Relaxed structures: Ba3Al on amorphous SiO2

The learned potential PET-MAD made the oxide and the electrode by melting and quenching. DFT then relaxed the atoms toward forces of 0.1 eV/Å.

A periodic stack of oxide and electrode (Al6Ba18O68Si34), relaxed in r2SCAN:
126
Lattice="10.5 0 0 0 10.5 0 0 0 25.4635" pbc="T T T"
O 4.402 1.815 0.201
Si 2.608 7.473 0.213
O 6.814 7.821 0.349
O 2.19 5.905 0.351
O 9.177 9.126 0.413
O 8.775 3.401 0.489
Si 5.425 8.676 0.515
Si 3.228 2.667 0.856
O 6.894 1.589 1.172
Si 8.179 8.124 1.185
O 2.141 8.387 1.464
Si 8.253 2.352 1.644
O 9.024 6.773 1.595
O 2.256 1.679 1.691
O 3.863 3.742 1.89
O 9.405 1.25 1.971
O 5.138 8.959 2.086
O 7.675 8.706 2.62
O 0.372 9.622 2.895
O 7.851 3.125 3.031
Si 1.882 8.982 2.954
Si 9.194 6.411 3.151
Si 10.05 0.501 3.279
Si 2.232 1.35 3.265
Si 6.208 8.97 3.301
Si 3.943 3.791 3.501
O 2.769 10.302 3.455
O 10.151 5.163 3.707
O 0.742 1.475 3.853
O 7.746 6.18 3.878
O 2.373 7.777 3.949
O 5.459 3.712 4.01
O 3.217 5.16 3.953
O 3.211 2.402 4.057
O 6.31 10.345 4.104
O 10.01 7.462 4.153
O 5.651 7.872 4.347
O 8.928 0.316 4.387
Si 6.945 3.168 4.38
Si 2.781 6.457 4.818
Si 10.455 6.136 5.047
Si 7.533 0.252 5.297
O 6.905 1.836 5.266
O 7.505 4.189 5.525
Si 7.759 5.774 5.458
O 1.427 6.07 5.654
O 3.937 6.735 5.911
Si 5.383 7.531 5.907
O 9.247 5.965 6.133
Ba 4.321 0.563 6.154
O 6.603 6.501 6.315
O 5.227 8.69 6.973
Ba 7.047 3.796 8.508
Ba 7.016 9.759 8.675
Ba 3.853 7.094 9.091
Ba 3.105 2.001 10.215
Ba 0.374 9.34 10.278
Ba 8.973 1.941 12.115
Ba 8.017 7.078 12.454
Ba 5.084 4.232 12.917
Al 1.814 0.083 13.069
Ba 5.158 10.172 13.147
Al 1.821 2.827 13.332
Ba 1.889 6.828 13.359
Al 9.95 9.499 13.873
Al 0.38 1.251 15
Ba 9.475 4.184 15.443
Al 9.689 7.649 15.855
Ba 8.022 0.13 16.634
Ba 2.249 9.473 16.592
Ba 2.819 3.197 16.682
Ba 5.459 6.854 16.941
Al 1.259 6.28 16.951
O 3.377 10.483 18.985
Ba 8.967 6.574 19.113
Si 4.636 9.279 19.18
O 8.142 0.649 19.506
O 3.423 2.526 19.635
O 4.941 4.688 19.579
O 6.378 6.835 19.552
O 10.293 9.39 19.709
O 5.813 10.34 19.865
O 6.066 2.46 20.02
Si 3.107 1.022 20.182
Ba 2.237 6.812 20.189
Si 6.746 1.046 20.331
Si 4.703 3.27 20.32
Si 8.887 9.997 20.388
Si 5.74 5.798 20.528
O 1.562 0.885 20.63
O 4.049 8.802 20.836
O 7.894 8.845 20.963
Si 0.631 10.13 20.959
O 4.046 0.803 21.503
O 6.84 5.044 21.547
O 9.753 0.199 21.614
O 4.454 6.115 21.588
O 7.351 1.162 21.852
O 4.313 3.548 21.878
O 1.295 8.953 21.872
Si 4.352 9.792 22.094
Si 7.235 8.645 22.47
O 5.874 9.542 22.633
Si 4.178 4.936 22.722
O 6.761 7.172 22.84
Si 6.853 5.59 23.117
Si 7.826 1.7 23.308
O 8.785 3.008 23.283
O 2.686 5.119 23.339
O 3.257 9.724 23.331
O 8.527 8.874 23.41
Si 1.726 9.185 23.45
O 5.427 5.073 23.764
O 6.42 1.935 24.085
O 8.089 5.273 24.109
O 0.48 10.005 24.108
O 8.648 0.724 24.312
O 1.81 7.836 24.307
Si 9.382 9.804 24.413
Si 9.127 4.062 24.488
O 0.172 4.621 24.45
Si 1.782 4.786 24.685
O 2.334 3.363 25.194
O 5.692 10.12 25.297
Si 5.872 1.229 25.432
O 4.192 7.781 25.425

A periodic stack of oxide and electrode (Al6Ba18O68Si34), relaxed in r2SCAN:
126
Lattice="10.5 0 0 0 10.5 0 0 0 25.6233" pbc="T T T"
O 3.82 0.766 0.123
O 1.167 6.208 0.153
O 2.58 3.963 0.571
O 5.179 9.035 0.768
Si 6.557 8.226 1.013
O 9.836 7.957 1.22
Si 4.208 10.203 1.275
Si 0.368 6.734 1.481
O 7.664 9.309 1.492
O 2.827 9.493 1.757
O 1.538 1.758 1.88
Si 2.431 3.135 1.969
O 10.089 5.409 2.032
O 9.894 0.048 2.061
O 6.388 7.03 2.076
Si 9.122 9.108 2.148
O 4.998 0.507 2.443
O 3.864 7.221 2.633
O 1.349 7.379 2.611
Si 0.173 1.319 2.703
O 3.855 2.853 2.672
O 9.86 2.758 2.776
Si 2.685 8.272 2.821
O 1.62 4.087 3.041
Si 10.478 4.241 3.083
Si 5.309 6.814 3.303
Si 4.696 1.705 3.485
O 8.932 8.558 3.668
O 5.16 5.389 3.932
O 6.029 2.342 4.139
O 0.52 0.828 4.207
O 2.686 8.99 4.276
O 5.596 8.008 4.38
O 3.656 1.079 4.59
O 10.161 4.777 4.556
O 7.557 4.508 5.008
Si 8.77 8.41 5.284
Si 3.207 10.165 5.277
Si 6.605 3.223 5.433
Ba 3.367 4.739 5.355
Si 8.941 5.139 5.574
Si 0.321 0.309 5.741
O 8.929 6.795 5.706
O 9.947 9.418 5.866
Si 5.683 8.3 6.006
O 7.361 8.894 5.964
O 4.476 9.613 6.142
O 1.883 10.468 6.226
O 7.642 2.288 6.328
O 5.34 3.539 6.362
O 10.165 1.525 6.584
O 9.325 4.29 6.933
Si 8.995 2.544 7.328
Ba 5.537 2.263 8.598
Ba 3.21 8.448 8.557
Ba 7.411 8.192 8.853
Ba 10.269 4.979 9.465
Ba 10.491 0.381 10.497
Al 6.067 10.445 11.256
Al 3.369 10.466 11.286
Ba 2.765 3.246 12.248
Ba 7.521 3.177 12.452
Ba 5.178 7.154 12.587
Ba 8.51 9.078 13.404
Al 1.715 0.093 13.508
Ba 1.339 7.189 13.592
Al 10.277 1.842 13.896
Ba 5.046 0.478 14.676
Al 0.334 10.018 15.702
Ba 9.029 4.927 15.798
Al 8.76 1.373 16.073
Ba 1.753 2.757 16.379
Ba 5.174 4.973 16.509
Ba 7.728 8.78 17.6
Ba 3.22 8.068 18.286
O 0.719 3.493 18.838
O 4.348 5.934 18.933
Si 4.111 2.51 19.05
Si 7.8 5.686 19.186
O 5.783 9.137 19.32
O 5.012 1.118 19.372
Ba 7.657 2.155 19.479
O 8.724 7.099 19.641
O 0.382 8.702 19.683
O 0.36 1.044 19.94
O 8.961 4.538 19.904
O 5.042 3.572 20.002
Si 0.071 4.52 19.996
O 2.783 2.149 20.088
Si 1.229 2.434 20.055
O 0.618 6.05 20.076
Si 5.021 5.215 20.191
Si 10.162 7.35 20.329
Si 5.224 10.267 20.263
O 6.613 5.606 20.357
Si 0.23 10.074 20.609
O 3.829 9.732 20.969
O 0.681 3.536 21.17
O 9.185 9.944 21.185
O 6.24 0.342 21.467
O 4.219 5.529 21.598
O 1.354 9.889 21.752
O 9.997 7.647 21.938
Si 2.806 9.281 22.148
O 2.788 7.664 22.293
Si 8.978 8.834 22.42
O 7.553 8.11 22.613
O 10.211 1.76 22.767
Si 3.768 6.454 22.835
Si 6.184 0.597 23.079
O 5.107 7.191 23.401
O 7.622 1.26 23.537
O 4.859 1.478 23.454
O 3.187 9.93 23.567
O 9.336 9.777 23.71
Si 9.206 0.913 23.793
Si 6.377 8.117 23.752
O 5.981 9.688 23.833
O 2.173 1.804 23.969
Si 0.644 2.352 24.034
O 2.976 5.567 23.978
Si 3.501 0.897 24.177
O 0.804 3.949 24.309
Si 1.902 4.941 25.048
O 10.053 1.576 25.066
O 6.972 7.641 25.173

A periodic stack of oxide and electrode (Al6Ba18O68Si34), relaxed in r2SCAN:
126
Lattice="10.5 0 0 0 10.5 0 0 0 25.5977" pbc="T T T"
Si 6.15 8.834 0.023
O 2.597 9.786 0.046
O 3.798 2.844 0.122
O 3.114 7.266 0.175
O 0.556 2.408 0.276
Si 2.576 5.788 0.502
Si 1.129 9.909 0.718
O 1.026 5.93 1.015
Si 10.397 7.104 1.014
O 0.652 8.494 1.3
O 3.489 4.978 1.593
O 5.756 8.893 1.59
Si 3.634 3.335 1.679
Si 0.881 2.079 1.843
O 1.153 0.474 1.922
O 9.212 6.987 2.125
O 2.232 2.824 2.279
O 4.827 2.702 2.566
O 10.116 2.504 2.716
O 6.407 0.621 3.003
Si 6.163 9.517 3.021
Si 8.668 7.521 3.546
O 7.488 8.662 3.527
Si 5.642 1.895 3.729
O 4.883 9.225 4.033
Si 9.869 2.466 4.333
O 8.001 6.259 4.346
O 9.966 7.992 4.423
O 6.442 2.985 4.596
O 9.43 4.011 4.695
O 2.392 0.117 4.807
O 3.461 4.287 4.822
O 1.322 6.01 4.789
O 4.726 1.131 4.866
O 8.897 1.362 4.859
O 0.884 2.305 4.949
Si 3.951 10.203 5.01
Si 8.673 5.188 5.424
Si 2.679 5.546 5.526
Si 0.321 7.103 5.492
Si 1.643 1.19 5.83
O 3.512 6.906 5.846
Ba 6.117 7.285 6.172
Si 6.659 3.103 6.292
Si 3.585 3.502 6.301
O 7.419 4.714 6.34
O 9.71 6.163 6.269
O 3.896 9.36 6.419
O 1.24 8.016 6.465
O 2.868 2.084 6.57
O 5.097 3.618 6.817
O 0.79 0.579 7.024
O 2.626 4.708 6.991
Ba 8.594 0.453 7.091
Si 2.918 8.057 7.052
Ba 1.168 2.017 9.141
Ba 0.221 8.025 9.137
Al 7.159 8.153 9.378
Ba 7.712 4.679 9.588
Ba 3.6 5.682 9.635
Ba 4.309 10 9.581
Ba 8.101 1.055 11.663
Al 0.952 10.429 11.925
Al 2.26 8.072 11.96
Al 5.372 3.536 12.398
Ba 5.653 6.993 12.415
Ba 1.27 3.934 12.594
Ba 9.331 7.844 12.699
Al 8.021 4.264 13.059
Ba 3.94 0.292 13.67
Al 4.122 3.778 14.786
Ba 2.371 6.79 15.204
Ba 0.608 1.196 15.631
Ba 7.053 1.774 15.701
Ba 6.84 5.933 15.944
O 9.107 1.357 17.228
Ba 3.696 3.687 18.128
Ba 4.138 9.503 18.123
Si 9.249 1.499 18.804
O 9.965 2.981 19.093
O 10.283 0.324 19.38
O 7.863 1.459 19.645
O 0.043 8.056 19.659
Si 6.294 2.052 19.779
O 0.581 5.358 19.774
O 5.412 0.525 20.018
Si 10.348 3.959 20.29
Si 10.329 9.542 20.359
Si 0.612 6.806 20.548
O 2.111 7.259 21.027
O 8.874 9.47 21.038
O 3.744 9.346 21.132
O 9.088 4.418 21.236
O 0.907 3.174 21.259
O 6.268 2.608 21.399
O 1.097 9.639 21.414
Si 5.055 10.29 21.426
Si 2.384 8.691 21.776
O 6.307 9.336 21.835
O 10.218 6.641 21.903
Si 7.864 9.526 22.269
O 4.685 0.901 22.547
Si 9.48 5.332 22.542
Si 5.493 2.327 22.776
Si 0.772 3.074 22.877
O 7.996 0.437 23.027
O 4.547 3.566 23.227
O 10.36 1.833 23.349
O 8.3 8.378 23.288
O 0.062 4.456 23.384
O 2.595 8.459 23.361
O 2.193 2.765 23.532
O 8.249 5.8 23.483
O 6.374 2.102 24.12
Si 3.352 3.547 24.322
Si 8.282 7.19 24.347
Si 7.446 0.965 24.456
O 2.747 5.001 24.689
O 4.853 8.812 24.664
Si 3.274 8.567 24.833
Si 10.172 1.452 24.907
O 9.665 7.139 25.178
O 0.097 10.407 25.163
O 8.626 1.646 25.303
O 7.03 7.488 25.337
O 6.932 10.199 25.306

A periodic stack of oxide and electrode (Al6Ba18O68Si34), relaxed in r2SCAN:
126
Lattice="10.5 0 0 0 10.5 0 0 0 24.7327" pbc="T T T"
Si 1.596 2.307 0.05
O 3.576 8.752 0.332
Si 7.581 4.074 0.402
O 6.244 5.006 0.391
O 0.295 2.967 0.765
O 8.904 4.866 0.897
Si 4.775 5.439 0.897
O 2.869 2.368 1.039
O 8.102 8.743 1.003
O 7.366 2.876 1.473
O 0.931 5.378 1.547
Si 10.254 4.265 1.564
O 4.745 6.834 1.747
Si 3.689 8.084 1.821
O 4.287 4.372 2.025
Si 3.813 2.827 2.244
O 5.138 1.91 2.319
O 2.26 7.511 2.309
O 10.063 7.455 2.355
Si 8.994 8.676 2.354
O 9.892 10.026 2.447
Si 0.931 6.637 2.579
Si 6.618 2.359 2.805
O 4.241 9.132 2.907
O 9.923 3.984 3.139
O 0.891 1.47 3.408
O 7.447 1.145 3.488
O 7.969 8.593 3.572
O 3.094 2.864 3.69
Si 0.144 0.072 3.752
O 6.466 3.532 3.975
O 0.964 5.928 4.057
O 1.17 9.522 4.389
Si 1.858 2.19 4.511
Si 0.072 4.606 4.5
Si 4.589 9.344 4.483
O 4.928 0.373 4.804
Ba 4.809 5.688 4.836
O 9.546 0.338 4.943
O 5.789 8.328 4.93
Si 8.097 0.999 4.986
Si 7.458 8.08 5.031
O 7.479 6.456 5.058
O 1.068 3.473 5.163
O 3.355 8.932 5.451
O 2.3 1.068 5.572
O 8.28 2.51 5.559
Si 6.864 3.284 5.586
O 9.544 5.009 5.654
Si 1.968 9.878 5.859
O 7.098 0.333 6.067
O 5.622 2.449 6.203
Si 5.524 0.819 6.282
O 8.27 8.574 6.268
O 6.947 4.606 6.438
Si 8.212 5.788 6.487
O 4.787 0.256 7.551
Ba 9.806 9.697 7.84
Ba 0.705 4.813 7.979
Ba 4.002 8.265 8.159
Ba 3.425 1.159 9.682
Al 1.166 7.521 10.008
Ba 8.139 7.286 10.42
Ba 7.651 3.502 10.604
Ba 3.871 5.426 10.764
Al 0.437 5.237 11.396
Ba 9.861 1.064 12.973
Al 6.372 5.99 13.01
Ba 5.84 9.656 13.285
Al 9.297 4.887 13.444
Ba 1.337 7.927 13.5
Ba 2.418 3.69 14.145
Al 8.333 7.338 14.05
Ba 6.775 3.212 15.049
Al 8.861 9.443 15.526
Ba 5.38 6.761 16.25
Ba 9.671 6.031 17.171
Ba 1.732 0.438 17.291
Si 3.737 3.414 17.252
O 6.987 4.928 17.269
Ba 6.94 0.079 18.074
O 2.272 3.012 18.203
O 4.963 3.588 18.486
Si 6.461 4.18 18.582
O 7.504 2.87 18.82
O 10.126 3.478 18.812
O 1.371 5.41 19.015
Si 1.24 3.849 19.161
O 9.29 1.107 19.621
Si 8.936 2.687 19.593
O 1.172 10.272 19.665
O 8.57 6.836 19.794
Ba 2.538 7.482 19.796
O 6.519 5.188 19.893
Si 9.969 7.786 19.983
Si 10.326 0.077 20.435
O 9.38 9.243 20.611
O 1.357 3.222 20.693
Si 7.389 6.263 20.729
O 8.633 3.155 21.104
O 6.494 7.534 21.262
O 0.173 7.131 21.448
O 0.079 0.742 21.937
O 8.014 5.543 22.041
O 2.381 5.127 22.075
Si 1.319 3.879 22.152
Si 8.739 4.135 22.37
O 4.886 9.404 22.541
O 10.328 4.33 22.63
Si 6.249 8.431 22.575
O 3.271 7.428 22.704
Si 0.289 7.582 22.988
O 1.016 9.045 23.052
O 7.449 9.313 23.125
Si 0.383 0.009 23.345
Si 2.636 6.074 23.345
O 1.933 3.039 23.386
Si 4.21 8.376 23.629
O 7.942 3.522 23.652
O 9.371 7.686 23.742
O 5.621 7.533 23.818
O 1.199 6.563 23.884
Si 8.588 9.016 24.223
O 9.518 10.32 24.189
O 1.367 0.777 24.36
O 3.644 5.489 24.464

A periodic stack of oxide and electrode (Al6Ba18O68Si34), relaxed in r2SCAN:
126
Lattice="10.5 0 0 0 10.5 0 0 0 25.7537" pbc="T T T"
Si 0.542 2.568 0.053
Si 0.662 5.52 0.057
O 1.35 1.14 0.172
O 1.184 4.014 0.372
O 4.513 7.487 0.756
O 6.979 9.407 0.841
O 0.587 9.114 0.867
O 9.79 2.513 1.051
Si 5.275 4.213 1.316
O 3.876 5.053 1.322
O 0.105 6.422 1.315
Si 0.822 7.833 1.848
Si 3.744 6.584 1.873
O 6.546 4.995 2.049
O 2.33 7.345 2.019
O 5.347 2.958 2.347
Si 6.958 9.355 2.481
Si 9.4 2.119 2.553
O 9.232 0.525 2.682
O 8.086 2.987 2.827
O 8.408 8.83 2.962
O 5.991 8.206 3.095
O 6.461 0.229 3.204
Si 6.614 3.65 3.262
O 0.14 8.213 3.252
O 4.263 6.446 3.39
O 0.164 2.565 3.51
Ba 8.432 6.292 3.468
Si 9.815 9.692 3.567
O 0.819 10.488 3.85
Si 5.309 7.299 4.293
Si 0.875 1.456 4.481
Si 6.362 0.676 4.762
O 2.378 1.904 4.852
O 5.098 1.701 4.994
O 6.405 6.429 5.051
O 7.758 1.378 5.233
O 9.271 9.743 5.152
O 4.361 8.111 5.351
Si 3.656 1.543 5.793
O 6.115 9.932 5.765
O 10.432 1.5 5.854
Si 9.024 0.619 5.975
O 3.595 10.489 6.284
Ba 5.948 4.105 6.445
Si 4.733 9.295 6.391
O 3.661 2.536 7.046
O 8.705 0.452 7.535
O 4.879 8.93 7.93
Ba 1.105 3.219 8.013
Si 8.003 1.928 8.427
Ba 4.603 0.984 9.105
Ba 5.189 7.277 9.711
Ba 9.753 10.218 9.857
Al 3.52 4.234 10.675
Ba 7.577 3.408 10.934
Al 1.689 2.065 11.312
Ba 0.728 5.334 12.255
Al 4.017 2.546 12.556
Al 9.945 1.575 12.892
Ba 3.073 9.627 13.026
Ba 5.686 5.423 13.786
Ba 9.02 8.509 13.776
Ba 6.58 0.963 14.054
Al 8.95 3.639 14.224
Ba 1.815 2.497 15.154
Al 5.923 8.388 15.744
Ba 2.587 7.218 16.517
Ba 8.898 5.627 17.007
Si 1.469 4.234 17.664
Ba 8.753 1.512 17.79
Ba 4.717 3.671 18.16
O 7.633 3.853 18.283
O 1.275 5.825 18.563
O 2.14 2.933 18.694
Ba 6.013 8.01 19.346
O 10.283 1.931 19.564
O 6.093 5.539 19.58
Si 7.262 4.441 19.734
O 1.924 0.398 19.822
Si 1.322 1.984 19.823
O 2.006 8.011 19.901
Si 1.586 6.393 20.064
O 8.646 7.653 20.198
Si 8.968 9.381 20.173
O 6.662 3.109 20.507
O 8.56 5.045 20.507
O 2.736 5.338 20.631
Si 1.559 9.504 20.609
O 10.479 9.384 20.945
O 0.285 6.276 21.007
Si 9.178 6.408 21.113
O 1.75 2.805 21.205
O 7.755 9.739 21.376
O 4.264 3.246 21.468
Si 2.795 3.969 21.581
Si 5.796 2.79 21.833
O 2.488 9.593 21.951
O 6.056 1.203 22.16
Si 7.393 0.305 22.531
O 8.713 6.605 22.645
O 8.664 1.299 22.752
O 2.057 7.27 22.929
O 6.291 3.709 23.043
O 2.496 4.57 23.072
Si 2.313 8.834 23.363
Si 2.677 6.013 23.765
O 7.204 10.111 23.995
O 4.236 6.3 24.064
O 1.117 9.572 24.148
Si 8.667 6.369 24.238
Si 9.066 1.687 24.268
O 10.411 2.599 24.303
O 3.61 8.834 24.342
Si 6.851 3.839 24.547
O 6.087 7.959 24.526
O 7.522 5.311 24.663
O 10.035 5.622 24.677
O 7.834 2.58 24.855
Si 4.585 7.649 24.908
O 8.528 7.833 24.974
O 9.519 0.318 25.113
Si 7.271 8.897 25.072
O 1.987 6.207 25.219
O 5.594 3.793 25.548
Si 0.528 10.271 25.479

A periodic stack of oxide and electrode (Al6Ba18O68Si34), relaxed in r2SCAN:
126
Lattice="10.5 0 0 0 10.5 0 0 0 24.4723" pbc="T T T"
O 8.915 3.078 0.361
Si 6.593 5.187 0.423
Si 3.786 6.196 0.504
O 5.47 9.742 0.531
O 2.969 4.806 0.714
Si 0.171 7.376 0.719
O 8.04 10.112 0.7
O 0.652 5.841 0.84
Si 4.227 0.233 0.922
O 5.281 5.893 1.047
O 9.069 7.368 0.95
O 0.888 3.21 1.242
Si 1.545 4.674 1.487
O 3.011 9.837 1.515
Si 9.888 2.664 1.577
O 3.254 7.224 1.621
O 7.606 5.284 1.698
O 9.915 1.066 1.845
O 0.893 8.332 1.792
O 4.548 1.334 2.053
Si 8.595 0.112 2.158
Si 8.449 6.593 2.231
Si 2.444 8.5 2.181
O 9.28 3.476 2.831
O 7.531 1.074 2.901
O 1.671 4.85 3.114
O 7.4 7.412 3.148
O 9.725 6.22 3.161
O 9.027 9.422 3.178
Si 4.399 1.796 3.624
O 3.24 2.971 3.635
O 2.486 8.519 3.799
O 5.808 2.589 4.01
Ba 5.5 5.605 3.961
Si 1.963 3.715 4.253
Si 7.956 8.63 4.306
Si 9.535 3.359 4.409
Si 7.069 1.469 4.473
O 0.599 2.783 4.469
O 3.916 0.683 4.649
O 5.006 8.013 4.569
Si 9.838 6.291 4.793
Si 3.488 7.968 5.019
O 8.457 2.352 5.055
O 9.302 4.768 5.189
O 8.955 7.568 5.216
Ba 1.458 0.081 5.262
O 3.254 6.373 5.308
O 0.771 6.42 5.468
O 2.234 4.194 5.773
O 3.069 8.835 6.311
Ba 5.666 9.837 6.346
Si 2.052 5.8 6.371
Ba 7.962 2.525 7.926
Ba 2.912 3.134 8.554
Ba 3.126 8.217 8.912
Al 5.385 0.662 9.766
Ba 10.423 5.74 10.407
Ba 0.149 0.964 10.914
Ba 5.776 4.239 11.015
Al 7.411 1.282 11.389
Al 3.017 5.95 11.799
Ba 6.617 8.385 11.789
Al 2.068 3.432 12.37
Ba 4.607 1.241 13.3
Ba 2.136 8.641 13.605
Ba 8.626 4.177 13.722
Al 3.928 4.564 13.981
Al 1.393 5.435 13.991
Ba 1.654 2.542 15.826
Ba 8.236 10.069 16.087
Ba 5.544 6.428 16.439
Ba 0.184 6.576 17.114
O 7.107 0.878 17.946
Ba 4.764 10.28 18.191
Si 7.56 8.099 18.606
O 9.375 1.895 18.794
O 6.442 6.77 18.993
O 1.733 2.038 19.088
Si 7.783 1.549 19.214
O 4.372 2.485 19.481
O 6.983 2.941 19.598
O 1.299 5.859 19.629
Si 0.175 2.085 19.711
Si 2.947 2.254 20.223
O 5.25 4.855 20.226
O 7.717 8.627 20.228
Si 5.581 3.274 20.304
O 0.031 3.582 20.386
Si 6.186 6.171 20.467
O 5.456 10.018 20.475
O 7.817 0.69 20.6
Si 1.245 4.58 20.743
O 0.277 0.895 20.773
O 2.552 3.656 20.938
Si 1.517 6.907 20.928
O 3.034 7.381 20.963
Si 6.934 9.839 21.008
O 7.558 5.603 21.132
O 0.535 8.159 21.119
O 3.144 1.064 21.284
O 5.489 7.203 21.527
O 5.418 2.807 21.864
O 1.227 5.657 21.971
Si 4.089 7.701 22.158
Si 0.177 0.667 22.357
O 8.92 7.385 22.42
O 7.859 2.876 22.46
Si 8.294 5.934 22.524
Si 10.136 8.394 22.471
O 3.8 9.234 22.578
O 9.659 9.934 22.591
Si 3.122 0.203 22.673
O 6.97 9.607 22.673
O 9.413 4.801 22.903
O 1.541 0.094 22.978
O 10.352 2.14 22.953
Si 6.407 2.677 23.137
Si 9.198 3.231 23.255
O 3.795 6.777 23.479
O 7.178 6.038 23.683
O 0.547 7.961 23.737
O 6.436 1.305 23.924
O 3.74 0.926 23.986
Si 6.779 10.245 24.146
O 6.119 3.773 24.303

A periodic stack of oxide and electrode (Al6Ba18O68Si34), relaxed in r2SCAN:
126
Lattice="10.5 0 0 0 10.5 0 0 0 26.4487" pbc="T T T"
Si 7.197 9.1 0.049
O 6.637 7.573 0.095
O 2.061 7.439 0.197
O 4.897 5.496 0.431
Si 3.15 8.569 0.599
Si 4.647 3.913 0.654
O 6.142 3.281 0.821
O 8.804 4.062 0.787
Si 10.276 4.756 0.965
Si 5.582 6.814 1.065
O 0.971 3.698 1.218
O 4.398 7.869 1.346
O 7.602 9.614 1.519
Si 7.59 3.28 1.564
O 2.574 9.646 1.642
O 8.041 1.747 1.734
O 3.631 3.656 1.906
Si 2.105 3.175 2.246
O 10.174 5.744 2.249
O 1.958 1.574 2.276
O 6.407 6.397 2.395
Si 7.994 0.332 2.501
Si 2.384 0.145 2.886
O 7.358 3.994 3.016
O 9.458 0.009 3.074
Si 6.993 5.471 3.578
O 10.125 7.984 3.614
O 6.94 0.431 3.718
O 1.759 3.779 3.697
Si 9.912 6.396 3.689
O 3.707 0.404 3.798
O 1.314 9.997 3.91
Si 10.276 9.54 4.064
O 8.375 6.099 4.184
O 4.485 7.662 4.316
O 5.817 5.344 4.72
O 0.472 5.809 4.801
Si 1.679 4.704 4.999
O 3.127 5.443 5.188
Si 4.52 6.237 5.156
Si 6.691 0.324 5.306
Si 3.814 0.635 5.407
O 6.32 9.251 5.624
O 9.739 9.618 5.585
O 5.339 1.205 5.676
Si 4.873 8.524 5.678
O 2.677 1.585 5.981
O 3.773 9.638 6.093
O 7.899 0.917 6.189
O 10.495 1.51 6.238
O 1.318 3.808 6.284
O 4.819 7.108 6.569
Si 9.439 0.322 6.827
Si 1.363 2.217 6.762
Ba 9.903 7.448 7.359
Ba 6.682 3.111 7.758
O 1.52 2.155 8.335
Ba 4.324 6.957 9.283
Ba 0.285 4.034 9.663
Al 7.804 6.064 9.729
Ba 2.118 0.352 10.005
Ba 8.14 9.647 10.336
Al 1.035 7.457 10.398
Al 6.222 6.195 11.872
Ba 7.202 2.924 12.051
Ba 3.031 4.827 12.773
Ba 9.452 6.9 13.231
Ba 4.328 8.503 13.456
Al 7.514 10.328 13.725
Ba 0.122 1.015 14.096
Al 6.151 5.262 14.326
Ba 4.962 1.764 15.123
Al 4.534 5.867 16.282
Ba 7.04 8.435 16.603
Ba 7.785 3.817 16.889
Ba 1.927 3.89 17.334
Ba 2.183 8.69 17.645
O 7.949 9.318 18.7
O 0.035 10.056 18.945
O 9.906 7.444 19.047
Si 9.055 5.99 19.341
O 0.613 2.271 19.372
Si 9.325 8.961 19.354
O 2.461 0.298 19.478
O 10.399 4.865 19.511
Ba 5.243 5.491 19.733
Si 0.95 0.67 19.769
Ba 4.831 1.05 19.874
Si 0.18 3.52 20.386
O 9.267 3.113 21.041
O 8.48 6.254 20.955
O 9.278 9.026 20.999
O 0.432 0.562 21.334
O 1.285 3.715 21.527
O 6.695 2.989 21.633
Si 2.933 3.533 21.776
O 8.323 0.792 21.856
Si 9.625 10.293 21.904
Si 8.22 2.378 21.968
O 6.308 7.532 21.957
O 3.372 5.149 22.141
Si 7.696 6.674 22.282
O 3.551 7.727 22.261
Si 5.054 7.878 22.945
O 7.074 5.335 22.976
Si 6.78 3.78 23.126
Si 3.284 6.352 23.198
O 2.971 2.925 23.362
O 8.536 7.467 23.405
O 9.822 9.823 23.422
O 8.157 2.962 23.508
O 5.298 9.312 23.622
O 5.503 3.465 23.999
O 4.718 6.645 23.998
O 2.058 6.251 24.238
Si 9.347 8.551 24.29
Si 4.146 2.665 24.407
O 4.432 1.082 24.513
O 0.176 7.903 24.892
Si 4.822 10.103 24.963
Si 1.144 6.779 25.48
O 8.446 9.105 25.5
O 3.595 9.327 25.677
O 3.835 3.25 25.879
O 6.07 10.139 25.978
O 0.219 5.604 26.109
